Relaxed structures: CuZn(110) on Ga-ended Ti2GaC(0001) (211 MAX structure)

The metal film is strained to fit the substrate, and the learned potential PET-MAD placed it. DFT then relaxed the substrate's upper half and the film's two nearest planes, with the rest of the film rigid.

The substrate's slab alone (22 C, 22 Ga and 44 Ti atoms), relaxed in r2SCAN+rVV10:
88
Lattice="0 5.3021 0 -16.8365 -2.6511 0 0 0 30.335" pbc="T T F"
Ti -15.307 -1.768 5.5
Ti -12.245 -1.768 5.5
Ti -13.776 0.883 5.5
Ti -10.715 0.883 5.5
Ti -7.654 0.883 5.5
Ti -4.593 0.883 5.5
Ti -1.531 0.883 5.5
Ti -9.184 3.534 5.5
Ti -6.123 3.534 5.5
Ti -3.062 3.534 5.5
Ti -0.001 3.534 5.5
C -15.307 -0.001 6.615
C -12.246 0 6.615
C -9.185 -0.001 6.615
C -6.124 0 6.615
C -3.062 0 6.615
C -0.001 -0.001 6.615
C -13.777 2.651 6.615
C -10.715 2.651 6.615
C -7.654 2.651 6.615
C -4.593 2.651 6.615
C -1.532 2.651 6.615
Ti -13.776 -0.884 7.781
Ti -10.715 -0.884 7.781
Ti -7.654 -0.884 7.781
Ti -15.307 1.767 7.781
Ti -12.246 1.767 7.781
Ti -9.185 1.767 7.781
Ti -6.123 1.767 7.781
Ti -3.062 1.767 7.781
Ti -0.001 1.767 7.781
Ti -4.593 4.418 7.781
Ti -1.532 4.418 7.781
Ga -15.306 -1.767 9.957
Ga -12.245 -1.767 9.957
Ga -13.775 0.884 9.957
Ga -10.714 0.884 9.957
Ga -7.653 0.884 9.957
Ga -4.592 0.884 9.957
Ga -1.531 0.884 9.957
Ga -9.184 3.535 9.957
Ga -6.122 3.535 9.957
Ga -3.061 3.535 9.957
Ga 0 3.535 9.957
Ti -13.774 -0.884 12.148
Ti -10.714 -0.884 12.149
Ti -7.654 -0.883 12.148
Ti -15.307 1.768 12.147
Ti -12.244 1.767 12.148
Ti -9.184 1.768 12.147
Ti -6.124 1.767 12.148
Ti -3.061 1.766 12.15
Ti -0.003 1.767 12.148
Ti -4.592 4.418 12.15
Ti -1.531 4.418 12.149
C -15.307 0 13.274
C -12.244 0 13.279
C -9.184 0.002 13.279
C -6.125 0 13.278
C -3.06 -0.001 13.283
C -0.001 0.002 13.281
C -13.774 2.651 13.276
C -10.714 2.652 13.281
C -7.655 2.652 13.278
C -4.593 2.65 13.28
C -1.532 2.651 13.283
Ti -15.301 -1.768 14.441
Ti -12.245 -1.769 14.449
Ti -13.778 0.884 14.439
Ti -10.713 0.885 14.445
Ti -7.654 0.887 14.444
Ti -4.594 0.881 14.44
Ti -9.184 3.537 14.443
Ti -6.126 3.534 14.443
Ti -3.063 3.532 14.446
Ti -0.002 3.535 14.44
Ti -1.528 0.885 14.451
Ga -16.771 -0.868 16.583
Ga -13.762 -0.87 16.583
Ga -10.683 -0.862 16.588
Ga -7.664 -0.862 16.583
Ga -12.265 1.745 16.578
Ga -3.039 1.75 16.595
Ga -15.321 1.753 16.577
Ga -9.174 1.795 16.589
Ga -6.112 1.762 16.58
Ga -4.613 4.403 16.578
Ga -1.558 4.429 16.595

The strained film alone (28 Cu and 28 Zn atoms), relaxed in r2SCAN+rVV10:
56
Lattice="0 5.3021 0 -16.8365 -2.6511 0 0 0 30.335" pbc="T T F"
Zn -15.767 -2.226 18.737
Zn -13.292 -0.117 18.699
Zn -6.058 0.258 18.705
Zn -10.958 1.567 18.708
Zn -3.76 1.962 18.732
Zn -8.562 3.479 18.743
Zn -1.278 3.943 18.732
Cu -1.303 1.304 18.836
Cu -13.269 2.564 18.8
Cu -6.097 2.919 18.807
Cu -10.984 -1.093 18.861
Cu -15.767 0.406 18.851
Cu -8.536 0.831 18.863
Cu -3.724 4.615 18.857
Cu -14.488 -1.201 20.698
Cu -7.266 -0.813 20.697
Zn -14.471 1.45 20.696
Zn -7.265 1.833 20.735
Cu -9.705 2.477 20.736
Cu -2.476 2.911 20.71
Zn -9.694 -0.161 20.764
Zn -2.467 0.267 20.752
Cu -12.079 0.621 20.781
Cu -4.873 1.007 20.794
Zn -0.069 2.151 20.799
Zn -12.097 3.274 20.815
Zn -4.878 3.66 20.787
Cu -0.065 4.794 20.78
Zn -15.698 -2.199 22.716
Cu -10.888 -1.063 22.716
Zn -13.293 -0.306 22.716
Zn -6.077 0.073 22.716
Cu -15.698 0.452 22.716
Cu -8.482 0.831 22.716
Cu -1.267 1.209 22.716
Zn -10.888 1.588 22.716
Zn -3.672 1.967 22.716
Cu -13.293 2.345 22.716
Cu -6.077 2.724 22.716
Zn -8.483 3.482 22.716
Zn -1.267 3.86 22.716
Cu -3.672 4.618 22.716
Cu -14.496 -1.252 24.771
Cu -7.28 -0.874 24.771
Zn -9.685 -0.116 24.771
Zn -2.469 0.262 24.771
Cu -12.09 0.641 24.771
Cu -4.875 1.02 24.771
Zn -14.496 1.399 24.771
Zn -7.28 1.777 24.771
Zn -0.064 2.156 24.771
Cu -9.685 2.535 24.771
Cu -2.469 2.914 24.771
Zn -12.09 3.292 24.771
Zn -4.875 3.671 24.771
Cu -0.064 4.807 24.771

The substrate's slab alone (22 C, 22 Ga and 44 Ti atoms), relaxed in r2SCAN+rVV10:
88
Lattice="0 5.3021 0 -16.8365 -2.6511 0 0 0 30.335" pbc="T T F"
Ti -15.307 -1.768 5.5
Ti -12.245 -1.768 5.5
Ti -13.776 0.883 5.5
Ti -10.715 0.883 5.5
Ti -7.654 0.883 5.5
Ti -4.593 0.883 5.5
Ti -1.531 0.883 5.5
Ti -9.184 3.534 5.5
Ti -6.123 3.534 5.5
Ti -3.062 3.534 5.5
Ti -0.001 3.534 5.5
C -15.307 -0.001 6.615
C -12.246 0 6.615
C -9.185 -0.001 6.615
C -6.124 0 6.615
C -3.062 0 6.615
C -0.001 -0.001 6.615
C -13.777 2.651 6.615
C -10.715 2.651 6.615
C -7.654 2.651 6.615
C -4.593 2.651 6.615
C -1.532 2.651 6.615
Ti -13.776 -0.884 7.781
Ti -10.715 -0.884 7.781
Ti -7.654 -0.884 7.781
Ti -15.307 1.767 7.781
Ti -12.246 1.767 7.781
Ti -9.185 1.767 7.781
Ti -6.123 1.767 7.781
Ti -3.062 1.767 7.781
Ti -0.001 1.767 7.781
Ti -4.593 4.418 7.781
Ti -1.532 4.418 7.781
Ga -15.306 -1.767 9.957
Ga -12.245 -1.767 9.957
Ga -13.775 0.884 9.957
Ga -10.714 0.884 9.957
Ga -7.653 0.884 9.957
Ga -4.592 0.884 9.957
Ga -1.531 0.884 9.957
Ga -9.184 3.535 9.957
Ga -6.122 3.535 9.957
Ga -3.061 3.535 9.957
Ga 0 3.535 9.957
Ti -13.775 -0.884 12.141
Ti -10.714 -0.884 12.141
Ti -7.653 -0.884 12.141
Ti -15.306 1.767 12.141
Ti -12.245 1.767 12.141
Ti -9.184 1.767 12.141
Ti -6.122 1.767 12.141
Ti -3.061 1.767 12.141
Ti 0 1.767 12.141
Ti -4.592 4.418 12.141
Ti -1.531 4.418 12.141
C -15.306 0 13.272
C -12.245 0 13.272
C -9.183 0 13.272
C -6.122 0 13.272
C -3.061 0 13.272
C 0 0 13.272
C -13.775 2.651 13.272
C -10.714 2.651 13.272
C -7.653 2.651 13.272
C -4.592 2.651 13.272
C -1.53 2.651 13.272
Ti -15.305 -1.768 14.435
Ti -12.244 -1.768 14.435
Ti -13.775 0.883 14.435
Ti -10.714 0.883 14.435
Ti -7.652 0.883 14.435
Ti -4.591 0.883 14.435
Ti -1.53 0.883 14.435
Ti -9.183 3.534 14.435
Ti -6.122 3.534 14.435
Ti -3.061 3.534 14.435
Ti 0 3.534 14.435
Ga -13.776 -0.884 16.573
Ga -10.715 -0.884 16.573
Ga -7.654 -0.884 16.573
Ga -15.307 1.767 16.573
Ga -12.246 1.767 16.573
Ga -9.184 1.767 16.573
Ga -6.123 1.767 16.573
Ga -3.062 1.767 16.573
Ga -0.001 1.767 16.573
Ga -4.593 4.418 16.573
Ga -1.532 4.418 16.573

The strained film alone (28 Cu and 28 Zn atoms), relaxed in r2SCAN+rVV10:
56
Lattice="0 5.3021 0 -16.8365 -2.6511 0 0 0 30.335" pbc="T T F"
Zn -15.745 -2.248 18.95
Zn -13.34 -0.354 18.95
Zn -6.125 0.024 18.95
Zn -10.935 1.539 18.95
Zn -3.719 1.918 18.95
Zn -8.53 3.433 18.95
Zn -1.314 3.812 18.95
Cu -10.935 -1.112 19.089
Cu -15.745 0.403 19.089
Cu -8.53 0.782 19.089
Cu -1.314 1.16 19.089
Cu -13.34 2.297 19.089
Cu -6.125 2.675 19.089
Cu -3.719 4.569 19.089
Cu -14.542 -1.301 20.98
Cu -7.326 -0.922 20.98
Zn -9.732 -0.165 21.009
Zn -2.516 0.214 21.009
Cu -12.137 0.592 20.98
Cu -4.921 0.971 20.98
Zn -14.542 1.35 21.009
Zn -7.326 1.728 21.009
Zn -0.111 2.107 21.009
Cu -9.732 2.486 20.98
Cu -2.516 2.865 20.98
Zn -12.137 3.243 21.009
Zn -4.921 3.622 21.009
Cu -0.111 4.758 20.98
Zn -15.743 -2.248 22.961
Cu -10.933 -1.111 22.961
Zn -13.338 -0.354 22.961
Zn -6.123 0.025 22.961
Cu -15.743 0.403 22.961
Cu -8.528 0.782 22.961
Cu -1.312 1.161 22.961
Zn -10.933 1.54 22.961
Zn -3.717 1.918 22.961
Cu -13.338 2.297 22.961
Cu -6.123 2.676 22.961
Zn -8.528 3.433 22.961
Zn -1.312 3.812 22.961
Cu -3.717 4.569 22.961
Cu -14.541 -1.301 25.016
Cu -7.325 -0.922 25.016
Zn -9.73 -0.165 25.016
Zn -2.515 0.214 25.016
Cu -12.136 0.593 25.016
Cu -4.92 0.972 25.016
Zn -14.541 1.35 25.016
Zn -7.325 1.729 25.016
Zn -0.11 2.108 25.016
Cu -9.73 2.486 25.016
Cu -2.515 2.865 25.016
Zn -12.136 3.244 25.016
Zn -4.92 3.623 25.016
Cu -0.11 4.759 25.016
